Relaxed structures from a DFT study of P on Se's site next to a vacancy of Se in WSe2 (P63/mmc); 2H polytype, at the measured lattice

They can include metastable forms, forms that only their symmetry keeps from distorting, and reference structures, such as a clean host or a free molecule. Many lattices were held, and may come from another functional. Learned potentials proposed many of the starting structures, and made any amorphous part.

A supercell with the defect (1 P, 46 Se and 24 W atoms, net moment 1 μB), relaxed in HSE06:
71
Lattice="-9.846 5.6846 0 -9.846 -5.6846 0 3.282 0 12.96" pbc="T T T"
Se -8.197 -4.742 1.582
Se -13.119 -1.901 1.582
Se -9.837 -1.903 1.581
Se -6.554 -1.901 1.582
Se -3.267 -1.896 1.585
Se -14.759 0.945 1.582
Se -11.478 0.945 1.582
Se -8.197 0.945 1.582
Se -4.911 0.942 1.583
Se -1.631 0.935 1.586
Se -9.843 3.787 1.584
Se -6.556 3.784 1.58
W -9.835 -3.796 3.239
W -6.555 -3.795 3.237
W -14.76 -0.952 3.235
W -11.476 -0.951 3.234
W -8.194 -0.951 3.234
W -4.911 -0.952 3.236
W -1.629 -0.953 3.246
W -13.117 1.892 3.236
W -9.836 1.893 3.239
W -6.553 1.892 3.236
W -3.269 1.889 3.237
W -8.195 4.733 3.234
Se -8.195 -4.749 4.893
Se -13.118 -1.898 4.888
Se -9.836 -1.898 4.888
Se -6.555 -1.899 4.888
Se -3.275 -1.901 4.893
Se -14.76 0.943 4.889
Se -11.478 0.941 4.889
Se -8.194 0.943 4.889
Se -4.913 0.944 4.889
Se -1.63 0.944 4.895
Se -9.829 3.788 4.897
Se -6.558 3.787 4.891
Se -9.832 -3.781 8.041
Se -6.592 -3.786 8.042
Se -14.786 -0.963 8.044
Se -1.638 -0.961 8.037
Se -9.862 1.917 8.038
Se -6.557 1.917 8.045
Se -11.495 -0.946 8.072
Se -8.213 -0.943 8.078
Se -4.931 -0.941 8.072
Se -13.136 1.898 8.073
Se -3.291 1.9 8.08
P -8.214 4.742 8.212
W -8.215 -4.778 9.654
W -13.143 -1.887 9.725
W -9.858 -1.901 9.725
W -6.571 -1.899 9.724
W -3.282 -1.883 9.721
W -14.805 0.937 9.702
W -1.619 0.934 9.698
W -11.486 0.955 9.721
W -8.215 0.984 9.701
W -4.939 0.954 9.726
W -9.816 3.816 9.651
W -6.613 3.817 9.656
Se -9.819 -3.847 11.355
Se -6.604 -3.842 11.353
Se -14.843 -0.941 11.352
Se -11.493 -0.941 11.378
Se -8.213 -0.924 11.36
Se -4.926 -0.944 11.378
Se -1.58 -0.944 11.353
Se -13.149 1.892 11.356
Se -3.269 1.887 11.362
Se -9.823 1.957 11.354
Se -6.608 1.959 11.353

A supercell with the defect (1 P, 46 Se and 24 W atoms, net moment 1 μB), relaxed in PBEsol:
71
Lattice="-9.846 5.6846 0 -9.846 -5.6846 0 3.282 0 12.96" pbc="T T T"
Se -8.196 -4.742 1.575
Se -13.117 -1.902 1.576
Se -9.836 -1.905 1.574
Se -6.55 -1.902 1.574
Se -3.264 -1.897 1.581
Se -14.756 0.945 1.575
Se -11.475 0.946 1.574
Se -8.195 0.945 1.575
Se -4.908 0.942 1.576
Se -1.629 0.934 1.583
Se -9.839 3.788 1.579
Se -6.555 3.785 1.571
W -6.553 -3.796 3.247
W -14.759 -0.952 3.245
W -11.473 -0.951 3.243
W -8.192 -0.952 3.242
W -4.908 -0.952 3.247
W -13.114 1.892 3.247
W -9.833 1.894 3.249
W -6.55 1.893 3.245
W -3.267 1.889 3.249
W -8.192 4.733 3.245
W -9.831 -3.797 3.251
W -1.625 -0.954 3.26
Se -8.192 -4.751 4.921
Se -13.117 -1.898 4.913
Se -9.834 -1.898 4.913
Se -6.554 -1.899 4.913
Se -3.275 -1.902 4.921
Se -14.758 0.942 4.914
Se -11.475 0.941 4.915
Se -8.193 0.942 4.913
Se -4.913 0.944 4.916
Se -1.629 0.943 4.922
Se -9.823 3.787 4.926
Se -6.558 3.788 4.918
Se -9.833 -3.782 8.021
Se -6.596 -3.791 8.02
Se -14.791 -0.962 8.022
Se -1.637 -0.96 8.017
Se -4.933 -0.941 8.05
Se -13.135 1.9 8.048
Se -9.862 1.921 8.018
Se -6.559 1.918 8.023
Se -11.497 -0.945 8.051
Se -8.214 -0.946 8.054
Se -3.295 1.902 8.056
P -8.215 4.742 8.134
W -8.219 -4.801 9.638
W -9.798 3.829 9.636
W -6.636 3.826 9.639
W -13.146 -1.887 9.719
W -9.861 -1.9 9.719
W -6.574 -1.9 9.716
W -3.285 -1.883 9.714
W -14.805 0.938 9.691
W -1.624 0.935 9.688
W -11.488 0.956 9.714
W -8.218 0.982 9.691
W -4.942 0.953 9.718
Se -9.816 -3.85 11.358
Se -6.612 -3.845 11.354
Se -14.853 -0.943 11.353
Se -11.495 -0.939 11.388
Se -8.215 -0.923 11.369
Se -4.928 -0.945 11.388
Se -1.577 -0.947 11.356
Se -13.152 1.892 11.366
Se -3.27 1.886 11.372
Se -9.824 1.964 11.357
Se -6.612 1.966 11.356

A supercell with the defect (1 P, 46 Se and 24 W atoms, net moment 1 μB), relaxed in RPBE:
71
Lattice="-9.846 5.6846 0 -9.846 -5.6846 0 3.282 0 12.96" pbc="T T T"
Se -8.201 -4.739 1.546
Se -13.123 -1.899 1.547
Se -9.841 -1.901 1.546
Se -6.556 -1.899 1.548
Se -3.268 -1.892 1.547
Se -14.763 0.947 1.547
Se -11.481 0.948 1.548
Se -8.202 0.949 1.548
Se -4.915 0.944 1.548
Se -9.847 3.791 1.546
Se -6.56 3.787 1.546
Se -1.633 0.936 1.55
W -9.836 -3.795 3.242
W -6.559 -3.794 3.24
W -1.63 -0.951 3.249
W -14.763 -0.95 3.239
W -11.479 -0.949 3.236
W -8.197 -0.949 3.235
W -4.912 -0.949 3.238
W -13.119 1.896 3.237
W -9.838 1.898 3.241
W -6.556 1.895 3.239
W -3.272 1.891 3.239
W -8.199 4.736 3.236
Se -8.198 -4.749 4.934
Se -13.122 -1.897 4.926
Se -9.839 -1.896 4.926
Se -6.558 -1.897 4.925
Se -3.279 -1.899 4.932
Se -14.762 0.946 4.927
Se -11.482 0.944 4.926
Se -8.199 0.945 4.927
Se -4.917 0.946 4.927
Se -1.634 0.946 4.932
Se -9.83 3.792 4.938
Se -6.564 3.791 4.931
Se -9.83 -3.786 8.01
Se -6.589 -3.794 8.009
Se -14.786 -0.964 8.012
Se -1.631 -0.96 8.007
Se -11.492 -0.948 8.041
Se -8.209 -0.95 8.043
Se -4.927 -0.944 8.042
Se -13.129 1.898 8.038
Se -9.854 1.917 8.006
Se -6.555 1.914 8.012
Se -3.289 1.9 8.046
P -8.21 4.739 8.121
W -8.214 -4.809 9.643
W -9.788 3.829 9.642
W -6.634 3.826 9.644
W -13.142 -1.89 9.729
W -9.855 -1.905 9.728
W -6.57 -1.905 9.727
W -3.276 -1.886 9.725
W -14.799 0.936 9.702
W -1.62 0.933 9.7
W -11.482 0.955 9.724
W -8.212 0.978 9.701
W -4.937 0.952 9.729
Se -9.807 -3.859 11.388
Se -6.61 -3.855 11.384
Se -14.855 -0.946 11.384
Se -11.49 -0.943 11.417
Se -8.21 -0.927 11.4
Se -4.923 -0.947 11.416
Se -1.562 -0.949 11.388
Se -13.145 1.889 11.396
Se -3.267 1.884 11.404
Se -9.814 1.968 11.386
Se -6.61 1.969 11.386

A supercell with the defect (1 P, 46 Se and 24 W atoms, net moment 1 μB), relaxed in r2SCAN:
71
Lattice="-9.846 5.6846 0 -9.846 -5.6846 0 3.282 0 12.96" pbc="T T T"
Se -8.204 -4.741 1.567
Se -13.125 -1.9 1.567
Se -9.842 -1.902 1.567
Se -6.559 -1.9 1.566
Se -3.271 -1.894 1.572
Se -14.764 0.946 1.568
Se -11.483 0.947 1.568
Se -8.203 0.948 1.568
Se -4.917 0.943 1.568
Se -1.637 0.935 1.572
Se -9.849 3.789 1.571
Se -6.563 3.786 1.566
W -9.842 -3.796 3.238
W -6.563 -3.795 3.235
W -14.768 -0.952 3.234
W -11.483 -0.951 3.232
W -8.201 -0.951 3.232
W -4.918 -0.951 3.235
W -1.635 -0.952 3.247
W -13.124 1.893 3.236
W -9.843 1.895 3.238
W -6.56 1.893 3.235
W -3.277 1.89 3.235
W -8.203 4.733 3.234
Se -8.201 -4.748 4.906
Se -13.124 -1.898 4.899
Se -9.842 -1.896 4.898
Se -6.561 -1.899 4.899
Se -3.282 -1.9 4.906
Se -14.766 0.944 4.9
Se -11.484 0.942 4.901
Se -8.201 0.943 4.9
Se -4.919 0.945 4.9
Se -1.636 0.946 4.907
Se -9.834 3.789 4.911
Se -6.564 3.789 4.904
Se -9.827 -3.786 8.032
Se -6.583 -3.787 8.032
Se -14.781 -0.96 8.032
Se -1.633 -0.961 8.03
Se -9.857 1.914 8.033
Se -6.556 1.914 8.032
Se -11.488 -0.945 8.065
Se -8.206 -0.946 8.068
Se -4.925 -0.943 8.064
Se -13.127 1.899 8.067
Se -3.285 1.9 8.067
P -8.206 4.74 8.181
W -8.205 -4.792 9.649
W -9.797 3.822 9.649
W -6.616 3.822 9.649
W -13.138 -1.886 9.728
W -9.848 -1.902 9.729
W -6.563 -1.902 9.728
W -3.275 -1.885 9.727
W -14.797 0.935 9.703
W -1.615 0.935 9.702
W -11.479 0.954 9.728
W -8.206 0.982 9.704
W -4.933 0.955 9.728
Se -9.809 -3.853 11.366
Se -6.603 -3.851 11.367
Se -14.846 -0.944 11.366
Se -11.489 -0.944 11.395
Se -8.206 -0.927 11.378
Se -4.923 -0.943 11.394
Se -1.566 -0.944 11.365
Se -13.145 1.889 11.377
Se -3.267 1.889 11.377
Se -9.811 1.965 11.367
Se -6.602 1.965 11.367
